Relaxed structures from a DFT study of SiMe3(NHSiMe3) adsorbed on diamond(100)-(2×1), with one H on each dimer atom

They can include metastable forms and reference structures, such as a clean host or a free molecule. Learned potentials proposed many of the starting structures, and made any amorphous part.

A slab (C134H51NSi2), relaxed in r2SCAN+rVV10 with the first 64 atoms held:
188
Lattice="10.0616 0 0 0 10.0616 0 0 0 32" pbc="T T F"
H 0 0.053 5.001
H 2.515 0.054 5
H 5.031 0.055 5
H 7.546 0.054 5
H 0 2.539 5.028
H 2.516 2.54 5.028
H 5.031 2.541 5.029
H 7.546 2.54 5.028
H 0 5.085 5
H 2.516 5.085 5
H 5.031 5.085 5.001
H 7.546 5.085 5
H 0 7.57 5.028
H 2.517 7.57 5.029
H 5.031 7.57 5.028
H 7.545 7.57 5.029
C 0 0.473 6.012
C 2.515 0.473 6.011
C 5.031 0.474 6.012
C 7.546 0.473 6.011
C 0 2.096 6.029
C 2.515 2.097 6.029
C 5.031 2.097 6.03
C 7.546 2.097 6.029
C 0 5.504 6.012
C 2.515 5.504 6.012
C 5.031 5.504 6.012
C 7.546 5.504 6.012
C 0 7.127 6.03
C 2.516 7.127 6.03
C 5.031 7.127 6.029
C 7.546 7.127 6.03
C 1.258 0.11 6.818
C 3.773 0.11 6.818
C 6.288 0.11 6.818
C 8.804 0.11 6.818
C 1.258 2.446 6.843
C 3.773 2.446 6.844
C 6.289 2.446 6.844
C 8.804 2.446 6.843
C 1.258 5.141 6.818
C 3.773 5.141 6.819
C 6.288 5.141 6.819
C 8.804 5.141 6.818
C 1.258 7.477 6.843
C 3.774 7.477 6.843
C 6.288 7.477 6.843
C 8.804 7.477 6.843
C 1.258 3.808 7.638
C 3.773 3.808 7.638
C 6.289 3.808 7.638
C 8.804 3.808 7.638
C 1.258 8.839 7.638
C 3.773 8.839 7.638
C 6.288 8.839 7.638
C 8.804 8.839 7.638
C 1.258 1.258 7.823
C 3.773 1.258 7.823
C 6.288 1.258 7.823
C 8.804 1.258 7.823
C 1.258 6.289 7.823
C 3.773 6.289 7.824
C 6.288 6.289 7.824
C 8.804 6.289 7.823
C 0 3.808 8.563
C 2.515 3.808 8.563
C 5.031 3.808 8.563
C 7.546 3.808 8.563
C 0 8.84 8.563
C 2.515 8.839 8.563
C 5.031 8.839 8.563
C 7.546 8.84 8.563
C 0 1.261 8.675
C 2.515 1.261 8.675
C 5.031 1.261 8.675
C 7.546 1.261 8.675
C 0 6.292 8.675
C 2.515 6.292 8.675
C 5.031 6.292 8.675
C 7.546 6.292 8.675
C 0 2.556 9.457
C 2.515 2.556 9.457
C 5.031 2.556 9.457
C 7.546 2.555 9.457
C 0 7.587 9.456
C 2.515 7.587 9.456
C 5.031 7.587 9.457
C 7.546 7.587 9.456
C 0 0.008 9.569
C 2.515 0.008 9.569
C 5.031 0.008 9.569
C 7.546 0.008 9.569
C 0 5.039 9.568
C 2.515 5.039 9.569
C 5.031 5.039 9.569
C 7.546 5.039 9.568
C 1.258 2.558 10.308
C 3.773 2.559 10.308
C 6.289 2.558 10.308
C 8.804 2.558 10.308
C 1.257 7.589 10.308
C 3.773 7.589 10.308
C 6.289 7.589 10.308
C 8.804 7.589 10.307
C 1.258 0.009 10.495
C 3.773 0.009 10.494
C 6.289 0.009 10.494
C 8.804 0.009 10.494
C 1.258 5.039 10.494
C 3.773 5.039 10.494
C 6.289 5.039 10.494
C 8.804 5.04 10.493
C 1.258 1.371 11.29
C 3.773 1.371 11.289
C 6.289 1.371 11.29
C 8.804 1.371 11.29
C 1.258 3.707 11.313
C 3.773 3.707 11.314
C 6.289 3.707 11.313
C 8.804 3.707 11.313
C 1.258 6.402 11.288
C 3.773 6.401 11.289
C 6.289 6.402 11.288
C 8.804 6.402 11.287
C 1.257 8.738 11.313
C 3.773 8.738 11.312
C 6.289 8.738 11.313
C 8.804 8.737 11.313
C 0 1.722 12.103
C 2.516 1.722 12.102
C 5.031 1.721 12.102
C 7.546 1.722 12.103
C 0 3.345 12.12
C 2.515 3.344 12.12
C 5.032 3.344 12.12
C 7.546 3.345 12.12
C -0.001 6.75 12.1
C 2.514 6.752 12.103
C 5.031 6.752 12.101
C 7.547 6.751 12.102
C -0.001 8.373 12.12
C 2.515 8.374 12.117
C 5.031 8.375 12.118
C 7.547 8.374 12.12
H 2.519 1.286 13.105
H 5.03 1.282 13.106
H 7.547 1.281 13.105
H 10.06 1.284 13.106
H 0.001 3.764 13.132
H 2.514 3.761 13.132
H 5.033 3.76 13.132
H 7.546 3.764 13.131
H 2.51 6.317 13.108
H 5.035 6.309 13.101
H 7.55 6.309 13.103
H 10.058 6.303 13.099
H 2.516 8.792 13.129
H 5.033 8.8 13.128
H 7.549 8.793 13.132
H 10.057 8.79 13.132
H 3.883 5.191 14.611
H 1.375 10.037 14.606
H 6.199 7.405 14.833
H 0.515 7.107 15.123
H 3.696 8.511 15.156
C 1.453 0.129 15.684
C 3.897 5.133 15.701
H 2.214 0.894 15.859
C 6.178 7.165 15.899
H 0.494 0.53 16.023
H 4.559 4.309 15.981
H 2.885 4.87 16.024
N 3.42 8.076 16.029
H 6.866 6.33 16.058
C 0.538 7.325 16.195
H 6.569 8.031 16.44
Si 4.447 6.752 16.474
H 9.604 7.67 16.487
Si 1.858 8.598 16.577
H 0.728 6.383 16.718
C 4.423 6.518 18.328
C 1.865 8.918 18.418
H 5.164 5.766 18.611
H 3.454 6.163 18.684
H 0.904 9.339 18.725
H 2.645 9.632 18.692
H 4.66 7.441 18.859
H 2.024 8.011 19.003

A slab (C134H51NSi2), relaxed in r2SCAN+rVV10 with the first 64 atoms held:
188
Lattice="10.0616 0 0 0 10.0616 0 0 0 32" pbc="T T F"
H 0 0.053 5.001
H 2.515 0.054 5
H 5.031 0.055 5
H 7.546 0.054 5
H 0 2.539 5.028
H 2.516 2.54 5.028
H 5.031 2.541 5.029
H 7.546 2.54 5.028
H 0 5.085 5
H 2.516 5.085 5
H 5.031 5.085 5.001
H 7.546 5.085 5
H 0 7.57 5.028
H 2.517 7.57 5.029
H 5.031 7.57 5.028
H 7.545 7.57 5.029
C 0 0.473 6.012
C 2.515 0.473 6.011
C 5.031 0.474 6.012
C 7.546 0.473 6.011
C 0 2.096 6.029
C 2.515 2.097 6.029
C 5.031 2.097 6.03
C 7.546 2.097 6.029
C 0 5.504 6.012
C 2.515 5.504 6.012
C 5.031 5.504 6.012
C 7.546 5.504 6.012
C 0 7.127 6.03
C 2.516 7.127 6.03
C 5.031 7.127 6.029
C 7.546 7.127 6.03
C 1.258 0.11 6.818
C 3.773 0.11 6.818
C 6.288 0.11 6.818
C 8.804 0.11 6.818
C 1.258 2.446 6.843
C 3.773 2.446 6.844
C 6.289 2.446 6.844
C 8.804 2.446 6.843
C 1.258 5.141 6.818
C 3.773 5.141 6.819
C 6.288 5.141 6.819
C 8.804 5.141 6.818
C 1.258 7.477 6.843
C 3.774 7.477 6.843
C 6.288 7.477 6.843
C 8.804 7.477 6.843
C 1.258 3.808 7.638
C 3.773 3.808 7.638
C 6.289 3.808 7.638
C 8.804 3.808 7.638
C 1.258 8.839 7.638
C 3.773 8.839 7.638
C 6.288 8.839 7.638
C 8.804 8.839 7.638
C 1.258 1.258 7.823
C 3.773 1.258 7.823
C 6.288 1.258 7.823
C 8.804 1.258 7.823
C 1.258 6.289 7.823
C 3.773 6.289 7.824
C 6.288 6.289 7.824
C 8.804 6.289 7.823
C 0 3.809 8.563
C 2.515 3.809 8.563
C 5.031 3.808 8.563
C 7.547 3.809 8.563
C 0 8.839 8.563
C 2.515 8.839 8.563
C 5.031 8.839 8.563
C 7.546 8.839 8.563
C 0 1.261 8.675
C 2.515 1.261 8.675
C 5.03 1.261 8.675
C 7.546 1.261 8.674
C 0 6.292 8.675
C 2.515 6.292 8.675
C 5.031 6.292 8.676
C 7.546 6.292 8.675
C 0 2.556 9.457
C 2.515 2.556 9.457
C 5.031 2.556 9.457
C 7.547 2.555 9.456
C 0 7.587 9.457
C 2.515 7.586 9.457
C 5.031 7.587 9.457
C 7.546 7.587 9.457
C 0 0.008 9.569
C 2.515 0.008 9.569
C 5.031 0.008 9.569
C 7.546 0.008 9.568
C 0 5.039 9.569
C 2.515 5.039 9.569
C 5.031 5.039 9.569
C 7.546 5.039 9.569
C 1.258 2.558 10.308
C 3.773 2.558 10.308
C 6.29 2.558 10.307
C 8.804 2.558 10.308
C 1.258 7.589 10.308
C 3.773 7.589 10.309
C 6.289 7.589 10.308
C 8.804 7.589 10.308
C 1.258 0.009 10.494
C 3.773 0.009 10.494
C 6.289 0.009 10.493
C 8.804 0.009 10.494
C 1.258 5.039 10.494
C 3.773 5.039 10.495
C 6.289 5.039 10.494
C 8.804 5.04 10.494
C 1.258 1.371 11.289
C 3.773 1.371 11.289
C 6.289 1.371 11.288
C 8.804 1.371 11.289
C 1.258 3.707 11.313
C 3.774 3.707 11.314
C 6.289 3.706 11.312
C 8.804 3.707 11.313
C 1.257 6.401 11.29
C 3.773 6.402 11.29
C 6.289 6.402 11.29
C 8.803 6.402 11.289
C 1.257 8.738 11.313
C 3.773 8.738 11.313
C 6.289 8.738 11.312
C 8.803 8.738 11.313
C 0 1.721 12.103
C 2.515 1.722 12.102
C 5.032 1.722 12.101
C 7.546 1.721 12.102
C 0 3.344 12.12
C 2.515 3.344 12.12
C 5.033 3.342 12.118
C 7.546 3.344 12.12
C -0.001 6.753 12.102
C 2.515 6.753 12.103
C 5.031 6.753 12.103
C 7.546 6.753 12.104
C 0 8.375 12.119
C 2.515 8.375 12.118
C 5.031 8.375 12.118
C 7.546 8.376 12.12
H 0.001 1.281 13.105
H 2.513 1.285 13.106
H 5.036 1.285 13.104
H 7.545 1.28 13.105
H 0 3.763 13.132
H 2.51 3.759 13.133
H 5.041 3.755 13.13
H 7.545 3.764 13.131
H 2.518 6.312 13.106
H 5.032 6.315 13.107
H 7.546 6.312 13.106
H 10.055 6.312 13.104
H -0.001 8.795 13.131
H 2.513 8.799 13.128
H 5.034 8.795 13.129
H 7.546 8.795 13.131
H 3.952 4.852 14.574
H 3.817 10.06 14.588
H 0.959 5.398 14.888
H 5.989 7.754 15.05
H 2.443 7.756 15.327
C 3.827 0.142 15.67
C 4.014 4.691 15.652
H 3.828 3.629 15.838
H 4.573 0.91 15.89
H 2.849 0.535 15.963
H 5.041 4.912 15.956
C 1.061 5.289 15.972
N 3.001 7.457 16.118
C 5.93 8.013 16.11
H 0.861 4.241 16.21
H 6.688 8.775 16.314
H 0.285 5.897 16.443
Si 2.775 5.788 16.527
Si 4.214 8.612 16.572
H 6.203 7.121 16.681
C 2.977 5.548 18.369
C 4.185 8.936 18.413
H 2.744 4.515 18.64
H 4.003 5.739 18.69
H 3.196 9.269 18.737
H 4.903 9.719 18.671
H 2.319 6.205 18.94
H 4.444 8.051 18.997
